Relaxed structures: I-42m Zr3GeO8(001) on Fd-3m Ca2Ta2O7(100)

2 cells of Zr3GeO8(001) on 1 of Ca2Ta2O7(100), with [110] along [011]; the film is strained by +3.9% and +3.9% in the plane and −2.2% along its normal. The learned potential PET-MAD placed the film on the substrate, for up to three pairs of terminations. DFT then relaxed up to 6 Å on each side of the interface, with the rest of the substrate held and the rest of the film rigid, and the same atoms of each slab alone.

The strained slab of I-42m Zr3GeO8(001) alone (8 Ge, 64 O and 24 Zr atoms), relaxed in r2SCAN+rVV10:
96
Lattice="7.3624 0 0 0 7.3624 0 0 0 33.6" pbc="T T F"
O 7.316 0.236 7.002
O 3.634 3.391 6.999
O 0.257 3.918 7
O 3.937 7.073 7.001
Zr 3.845 1.507 7.885
Zr 0.165 2.12 7.883
Zr 3.727 5.187 7.884
Zr 0.046 5.801 7.886
O 1.97 1.414 8.705
O 5.653 2.214 8.705
O 5.601 5.095 8.705
O 1.922 5.896 8.705
O 4.072 0.086 9.606
O 0.391 3.55 9.604
O 3.498 3.761 9.606
O 7.18 7.224 9.608
Zr 5.631 3.654 10.415
Zr 1.949 7.336 10.416
Ge 1.944 3.655 10.482
Ge 5.626 7.336 10.483
O 5.671 1.544 11.348
O 1.976 2.085 11.349
O 1.907 5.225 11.347
O 5.576 5.766 11.348
O 4.219 3.64 12.081
O 7.047 3.669 12.084
O 0.537 7.343 12.082
O 3.366 7.328 12.085
Zr 0.13 1.813 12.995
Zr 3.81 1.814 12.996
Zr 0.129 5.495 12.996
Zr 3.811 5.495 12.995
O 5.644 1.388 13.921
O 1.974 2.238 13.923
O 1.963 5.069 13.921
O 5.655 5.919 13.923
O 7.193 3.633 14.628
O 4.106 3.676 14.628
O 3.511 7.314 14.628
O 0.425 7.357 14.628
Zr 1.97 3.655 15.551
Ge 5.65 3.655 15.552
Ge 1.969 7.336 15.552
Zr 5.652 7.336 15.551
O 1.988 1.516 16.476
O 5.622 2.114 16.477
O 5.669 5.197 16.476
O 1.941 5.795 16.477
O 0.552 3.65 17.182
O 3.38 3.661 17.181
O 4.233 7.331 17.182
O 7.061 7.342 17.181
Zr 0.129 1.814 18.108
Zr 3.811 1.813 18.107
Zr 0.13 5.495 18.107
Zr 3.81 5.495 18.108
O 1.963 1.388 19.032
O 5.655 2.238 19.034
O 5.644 5.069 19.032
O 1.974 5.919 19.034
O 3.511 3.633 19.739
O 0.425 3.676 19.739
O 7.193 7.314 19.739
O 4.106 7.357 19.739
Ge 1.969 3.655 20.663
Zr 5.652 3.655 20.663
Zr 1.97 7.336 20.663
Ge 5.65 7.336 20.663
O 5.669 1.516 21.588
O 1.941 2.114 21.589
O 1.988 5.197 21.588
O 5.622 5.795 21.589
O 4.246 3.649 22.345
O 7.051 3.663 22.345
O 0.565 7.33 22.345
O 3.37 7.345 22.345
Zr 0.134 1.815 23.232
Zr 3.812 1.815 23.247
Zr 0.13 5.496 23.247
Zr 3.815 5.496 23.232
O 5.654 1.375 24.079
O 1.971 2.265 24.082
O 1.973 5.056 24.079
O 5.652 5.947 24.082
O 4.058 3.662 25.037
O 7.251 3.668 25.038
O 0.377 7.344 25.037
O 3.57 7.349 25.038
Zr 1.972 3.664 25.702
Zr 5.653 7.345 25.702
Ge 5.654 3.665 25.963
Ge 1.973 7.346 25.963
O 1.971 1.671 26.613
O 5.652 1.978 26.612
O 5.652 5.352 26.613
O 1.971 5.659 26.612

The interface (14 Ca, 8 Ge, 113 O, 14 Ta and 24 Zr atoms), relaxed in r2SCAN+rVV10:
173
Lattice="7.3624 0 0 0 7.3624 0 0 0 53.76" pbc="T T F"
O 6.198 1.762 6.557
Ca 4.042 1.666 7.878
Ta 7.317 1.799 7.969
O 0.443 3.461 8.443
O 1.456 0.627 8.503
O 3.702 3.273 9.111
O 6.111 5.891 9.056
O 5.98 1.492 9.228
O 3.764 0.005 9.601
Ca 5.628 3.789 10.143
Ta 5.646 7.126 10.242
Ta 1.981 0.118 10.331
Ca 1.924 3.752 10.298
O 0.133 7.338 10.978
O 2.337 5.907 11.386
O 2.256 1.55 11.457
O 0.037 3.694 11.583
O 5.164 5.869 11.629
O 5.15 1.343 11.682
O 3.668 3.697 12.2
Ca 7.352 1.842 12.842
Ta 3.79 1.857 12.842
Ta 3.693 5.524 12.894
Ca 7.355 5.497 12.893
O 3.681 0 13.573
O 0 0 14.168
O 2.261 2.261 14.168
O 5.101 2.261 14.168
O 2.261 5.101 14.168
O 5.101 5.101 14.168
O 0 3.681 14.762
Ca 1.841 0 15.469
Ca 5.522 0 15.469
Ta 1.841 3.681 15.469
Ta 5.522 3.681 15.469
O 3.681 3.681 16.176
O 3.681 0 16.771
O 1.42 2.261 16.771
O 5.943 2.261 16.771
O 1.42 5.101 16.771
O 5.943 5.101 16.771
O 0 0 17.366
Ta 0 1.841 18.072
Ca 3.681 1.841 18.072
Ta 0 5.522 18.072
Ca 3.681 5.522 18.072
O 0 3.681 18.779
O 1.42 1.42 19.374
O 5.943 1.42 19.374
O 3.681 3.681 19.374
O 1.42 5.943 19.374
O 5.943 5.943 19.374
O 3.681 0 19.968
Ca 1.832 3.709 20.645
Ca 5.527 3.741 20.635
Ta 5.523 7.348 20.646
Ta 1.851 7.249 20.715
O 7.354 0.025 21.306
O 7.35 3.72 21.85
O 5.132 5.953 21.95
O 2.182 1.495 22.022
O 2.295 5.961 21.999
O 5.13 1.451 22.07
O 3.688 3.686 22.669
Ca 7.315 1.783 23.029
Ta 3.601 1.806 23.166
Ca 0.024 5.457 23.324
Ta 3.989 5.495 23.474
O 3.732 0.04 23.93
O 0.423 0.064 24.243
O 5.368 5.064 24.503
O 0.54 3.28 24.668
O 2.527 5.202 24.884
O 3.183 2.323 25.027
Ca 1.947 0.036 25.615
Ta 1.902 3.641 25.748
O 0.776 4.561 27.069
O 1.684 2.047 27.16
O 3.568 3.99 27.446
O 3.655 7.217 27.497
O 0.178 7.294 27.536
Ge 3.733 5.571 28.236
Ge 0.314 1.502 28.268
Zr 3.546 1.788 28.37
Zr 0.106 5.539 28.551
O 6.068 2.072 28.799
O 5.332 5.514 29.126
O 2.231 5.714 29.248
O 1.684 1.578 29.495
O 3.759 3.096 30.015
O 0.184 3.933 30.03
O 3.874 0.39 30.067
O 0.063 6.922 30.189
Zr 5.701 3.373 30.802
Zr 2.05 7.127 30.92
Zr 5.568 6.984 31.015
Zr 1.917 3.306 31.06
O 5.94 1.581 31.759
O 5.072 5.126 31.794
O 2.249 5.229 31.864
O 1.407 1.507 31.959
O 3.52 3.045 32.631
O 7.336 3.644 32.574
O 3.669 7.307 32.586
O 7.137 6.746 32.681
Ge 3.61 1.488 33.51
Zr 7.291 1.49 33.509
Zr 3.61 5.171 33.509
Ge 7.292 5.169 33.51
O 2.069 1.46 34.435
O 5.153 1.507 34.434
O 5.75 5.142 34.435
O 1.471 5.188 34.434
O 7.286 0.071 35.14
O 7.297 2.899 35.139
O 3.605 3.752 35.14
O 3.616 6.581 35.139
Zr 1.769 3.329 36.066
Zr 5.45 3.33 36.064
Zr 1.768 7.011 36.064
Zr 5.45 7.011 36.066
O 2.193 1.493 36.992
O 5.024 1.482 36.99
O 1.343 5.163 36.99
O 5.874 5.175 36.992
O 7.269 3.031 37.697
O 3.631 3.625 37.697
O 3.588 6.712 37.697
O 7.312 7.307 37.697
Zr 3.61 1.49 38.62
Ge 7.292 1.488 38.621
Ge 3.61 5.169 38.621
Zr 7.291 5.171 38.62
O 1.471 1.507 39.546
O 5.75 1.46 39.547
O 2.069 5.142 39.547
O 5.153 5.188 39.546
O 3.605 0.071 40.252
O 3.616 2.899 40.251
O 7.286 3.752 40.252
O 7.297 6.581 40.251
Zr 1.768 3.33 41.176
Zr 5.45 3.329 41.177
Zr 1.769 7.011 41.177
Zr 5.45 7.011 41.176
O 1.343 1.482 42.102
O 5.874 1.493 42.103
O 2.193 5.175 42.103
O 5.024 5.163 42.102
O 3.6 3.059 42.831
O 7.301 3.6 42.832
O 7.281 6.74 42.831
O 3.62 7.281 42.832
Ge 3.611 1.489 43.718
Ge 7.292 5.17 43.718
Zr 7.292 1.49 43.753
Zr 3.611 5.171 43.753
O 2.054 1.479 44.602
O 5.167 1.496 44.6
O 1.486 5.177 44.6
O 5.735 5.16 44.602
O 7.289 0.035 45.454
O 7.293 2.934 45.453
O 3.608 3.716 45.454
O 3.612 6.615 45.453
Zr 1.77 3.321 46.283
Zr 5.45 3.323 46.277
Zr 1.768 7.004 46.277
Zr 5.452 7.003 46.283
O 1.884 1.482 47.186
O 5.334 1.483 47.184
O 1.653 5.164 47.184
O 5.565 5.163 47.186

The strained slab of I-42m Zr3GeO8(001) alone (8 Ge, 64 O and 24 Zr atoms), relaxed in r2SCAN+rVV10:
96
Lattice="7.3624 0 0 0 7.3624 0 0 0 33.6" pbc="T T F"
O 0.169 0.21 7.032
O 0.207 3.59 6.992
O 3.85 3.892 7.033
O 3.887 7.271 6.991
Ge 0.181 1.893 7.629
Ge 3.863 5.575 7.63
Zr 3.867 1.836 7.923
Zr 0.186 5.517 7.923
O 5.94 1.985 8.524
O 2.259 5.665 8.524
O 1.763 1.914 8.572
O 5.445 5.594 8.572
O 3.859 0.373 9.559
O 3.832 3.122 9.576
O 0.177 4.055 9.559
O 0.151 6.803 9.576
Zr 5.759 3.379 10.344
Zr 2.078 7.06 10.344
Zr 1.959 3.295 10.42
Zr 5.64 6.976 10.42
O 1.419 1.486 11.252
O 5.967 1.538 11.258
O 2.286 5.219 11.258
O 5.1 5.167 11.252
O 7.332 3.61 12.048
O 3.651 7.291 12.048
O 3.522 3.047 12.091
O 7.203 6.728 12.09
Ge 3.633 1.481 12.944
Zr 7.314 1.483 12.944
Zr 3.633 5.164 12.944
Ge 7.314 5.162 12.944
O 2.092 1.454 13.87
O 5.175 1.5 13.869
O 5.773 5.135 13.87
O 1.494 5.181 13.869
O 7.309 0.064 14.575
O 7.32 2.893 14.574
O 3.628 3.745 14.575
O 3.639 6.574 14.574
Zr 1.791 3.323 15.5
Zr 5.472 3.324 15.499
Zr 1.791 7.005 15.499
Zr 5.472 7.004 15.5
O 2.216 1.487 16.427
O 5.046 1.476 16.425
O 1.365 5.157 16.425
O 5.897 5.168 16.427
O 7.292 3.024 17.132
O 3.653 3.619 17.132
O 3.611 6.705 17.132
O 7.334 7.3 17.132
Zr 3.633 1.483 18.055
Ge 7.314 1.481 18.056
Ge 3.633 5.162 18.056
Zr 7.314 5.164 18.055
O 1.494 1.5 18.98
O 5.773 1.454 18.981
O 2.092 5.135 18.981
O 5.175 5.181 18.98
O 3.628 0.064 19.686
O 3.639 2.893 19.685
O 7.309 3.745 19.686
O 7.32 6.574 19.685
Zr 1.791 3.324 20.611
Zr 5.472 3.323 20.612
Zr 1.791 7.004 20.612
Zr 5.472 7.005 20.611
O 1.365 1.476 21.536
O 5.897 1.487 21.538
O 2.216 5.168 21.538
O 5.046 5.157 21.536
O 3.623 3.053 22.266
O 7.323 3.593 22.267
O 7.304 6.734 22.266
O 3.642 7.274 22.267
Ge 3.633 1.482 23.152
Zr 7.314 1.483 23.188
Zr 3.633 5.164 23.188
Ge 7.314 5.164 23.152
O 2.076 1.472 24.037
O 5.19 1.489 24.035
O 1.508 5.17 24.035
O 5.758 5.154 24.037
O 7.311 0.028 24.889
O 7.316 2.927 24.888
O 3.63 3.709 24.889
O 3.635 6.608 24.888
Zr 1.793 3.315 25.718
Zr 5.472 3.316 25.711
Zr 1.791 6.997 25.711
Zr 5.474 6.996 25.718
O 1.907 1.475 26.621
O 5.356 1.476 26.619
O 1.675 5.157 26.619
O 5.588 5.156 26.621
